Relaxed structures: Pnma PdSi(011) on P63/mmc Ru(10-10)

2 cells of PdSi(011) on 7 of Ru(10-10), with [1-11] along [1-21-6]; the film is strained by +3.9% and −1.5% in the plane and −1.2% along its normal. The learned potential PET-MAD placed the film on the substrate, for up to three pairs of terminations. DFT then relaxed up to 6 Å on each side of the interface, with the rest of the substrate held and the rest of the film rigid, and the same atoms of each slab alone.

The interface (32 Pd, 70 Ru and 32 Si atoms), relaxed in r2SCAN+rVV10:
134
Lattice="2.6992 8.5338 0 -8.0975 4.2669 0 0 0 35.84" pbc="T T F"
Ru -5.397 3.196 7.067
Ru -2.698 3.196 7.067
Ru 0.001 3.196 7.067
Ru -5.397 7.463 7.067
Ru -2.698 7.463 7.067
Ru 0.001 7.463 7.067
Ru -5.397 11.73 7.067
Ru -1.348 1.063 7.729
Ru -6.746 5.33 7.729
Ru -4.047 5.33 7.729
Ru -1.348 5.33 7.729
Ru 1.352 5.33 7.729
Ru -4.047 9.597 7.729
Ru -1.348 9.597 7.729
Ru -4.05 3.199 9.253
Ru -1.35 3.199 9.253
Ru -6.749 7.466 9.253
Ru -4.05 7.466 9.253
Ru -1.35 7.466 9.253
Ru 1.349 7.466 9.253
Ru -4.05 11.732 9.253
Ru 0 1.065 10.022
Ru -5.399 5.332 10.022
Ru -2.699 5.332 10.022
Ru 0 5.332 10.022
Ru -5.399 9.598 10.022
Ru -2.699 9.598 10.022
Ru 0 9.598 10.022
Ru -5.399 3.2 11.607
Ru -2.7 3.2 11.607
Ru -0.001 3.2 11.607
Ru -5.399 7.466 11.607
Ru -2.7 7.466 11.607
Ru -0.001 7.466 11.607
Ru -5.399 11.733 11.607
Ru -1.345 1.066 12.38
Ru -6.75 5.341 12.37
Ru -4.054 5.344 12.368
Ru -1.352 5.337 12.358
Ru 1.351 5.329 12.36
Ru -4.051 9.592 12.364
Ru -1.347 9.594 12.357
Ru -4.073 3.207 13.92
Ru -1.33 3.201 13.948
Ru -4.027 11.735 13.928
Ru -6.748 7.469 13.982
Ru -4.058 7.468 13.978
Ru -1.341 7.462 13.962
Ru 1.338 7.469 13.955
Ru 0.019 1.061 14.715
Ru -5.416 5.346 14.705
Ru -2.706 5.34 14.699
Ru 0.008 5.336 14.671
Ru -5.411 9.608 14.721
Ru -2.667 9.587 14.667
Ru -0.011 9.612 14.711
Ru -2.734 3.216 16.138
Ru -5.407 3.205 16.22
Ru 0.063 3.184 16.249
Ru -2.659 7.476 16.244
Ru -5.39 11.739 16.155
Ru -5.443 7.429 16.309
Ru -0.039 7.507 16.255
Ru -1.339 5.252 16.895
Ru -3.995 9.611 16.879
Ru -1.352 1.121 16.966
Ru -4.08 5.29 16.981
Ru 1.322 5.423 16.982
Ru -1.35 9.649 17.06
Ru -6.726 5.25 17.195
Si -2.365 2.779 18.416
Si 2.282 8.012 18.398
Si -2.677 6.368 18.514
Si -5.261 8.904 18.632
Pd -3.82 11.088 19.196
Pd -5.163 6.659 19.27
Pd 0.131 8.777 19.35
Pd -0.171 1.951 19.517
Pd -1.08 4.617 19.504
Pd -2.844 8.514 19.481
Pd -3.986 4.209 19.618
Pd 1.316 6.223 19.74
Si -6.408 4.756 20.058
Si -1.538 10.432 20.092
Si 1.123 3.848 20.275
Si -1.045 6.945 20.338
Si -1.797 1.316 21.346
Si -4.419 7.695 21.344
Si -5.003 11.21 21.321
Si -2.406 4.808 21.459
Pd -0.579 3.283 22.124
Pd 0.747 7.564 22.148
Pd -4.684 5.413 22.152
Pd -3.263 9.67 22.156
Pd -3.55 2.783 22.386
Pd -7.597 4.91 22.353
Pd -6.194 9.177 22.408
Pd -2.175 7.023 22.532
Si -5.825 3.411 23.188
Si -0.361 5.525 23.239
Si -6.403 6.887 23.199
Si -0.996 9.043 23.217
Si -1.731 3.358 24.289
Si -3.888 6.248 24.291
Si 1.511 8.381 24.291
Si -4.43 9.758 24.289
Pd 0.018 1.828 25.06
Pd -4.013 3.961 25.073
Pd 1.385 6.094 25.073
Pd -2.681 8.228 25.06
Pd -5.598 7.757 25.341
Pd -0.199 9.89 25.341
Pd -1.603 5.601 25.351
Pd -4.303 12.002 25.351
Si 0.198 4.077 26.09
Si -5.762 5.439 26.088
Si -0.364 7.572 26.088
Si -2.501 10.477 26.09
Si -1.184 1.988 27.289
Si -3.285 4.923 27.303
Si 2.114 7.056 27.303
Si -3.883 8.388 27.289
Pd -3.527 2.587 27.837
Pd -6.226 8.988 27.837
Pd -7.418 4.784 27.853
Pd -2.019 6.917 27.853
Pd -1.017 4.315 28.13
Pd -5.097 6.445 28.139
Pd 0.301 8.578 28.139
Pd -3.717 10.715 28.13
Si 0.717 2.755 28.841
Si -1.982 9.156 28.841
Si -5.171 4.137 28.853
Si 0.228 6.271 28.853

The strained slab of Pnma PdSi(011) alone (32 Pd and 32 Si atoms), relaxed in r2SCAN+rVV10:
64
Lattice="2.6992 8.5338 0 -8.0975 4.2669 0 0 0 24" pbc="T T F"
Si -2.338 2.605 6.824
Si -2.87 6.119 6.834
Si 2.528 8.252 6.834
Si -5.037 9.006 6.824
Pd -1.129 4.553 7.625
Pd -5.135 6.706 7.617
Pd 0.263 8.84 7.617
Pd -3.828 10.954 7.625
Pd -0.101 1.979 7.87
Pd -4.03 4.173 7.864
Pd 1.368 6.306 7.864
Pd -2.8 8.38 7.87
Si 1.152 3.975 8.393
Si -6.358 4.753 8.399
Si -0.96 6.886 8.4
Si -1.547 10.375 8.393
Si -1.757 1.347 9.646
Si -2.382 4.822 9.637
Si -4.455 7.747 9.646
Si -5.081 11.223 9.637
Pd -0.569 3.327 10.392
Pd -4.654 5.437 10.39
Pd 0.745 7.57 10.39
Pd -3.268 9.728 10.392
Pd -3.521 2.8 10.645
Pd -7.566 4.93 10.646
Pd -2.168 7.063 10.646
Pd -6.22 9.2 10.645
Si -5.793 3.436 11.448
Si -0.395 5.569 11.448
Si -6.39 6.919 11.44
Si -0.992 9.052 11.44
Si -1.722 3.385 12.529
Si -3.878 6.275 12.531
Si 1.52 8.408 12.531
Si -4.421 9.785 12.529
Pd 0.027 1.855 13.3
Pd -4.003 3.987 13.312
Pd 1.395 6.121 13.312
Pd -2.672 8.255 13.3
Pd -1.594 5.628 13.591
Pd -5.588 7.784 13.581
Pd -0.19 9.917 13.581
Pd -4.293 12.029 13.591
Si 0.208 4.103 14.33
Si -5.753 5.465 14.328
Si -0.354 7.599 14.328
Si -2.491 10.504 14.33
Si -1.174 2.014 15.528
Si -3.275 4.95 15.543
Si 2.123 7.083 15.543
Si -3.873 8.415 15.528
Pd -3.517 2.614 16.076
Pd -7.408 4.81 16.093
Pd -2.01 6.944 16.093
Pd -6.217 9.014 16.076
Pd -1.008 4.342 16.37
Pd -5.088 6.471 16.379
Pd 0.311 8.605 16.379
Pd -3.707 10.742 16.37
Si 0.727 2.782 17.081
Si -5.161 4.164 17.093
Si 0.237 6.298 17.093
Si -1.972 9.182 17.081
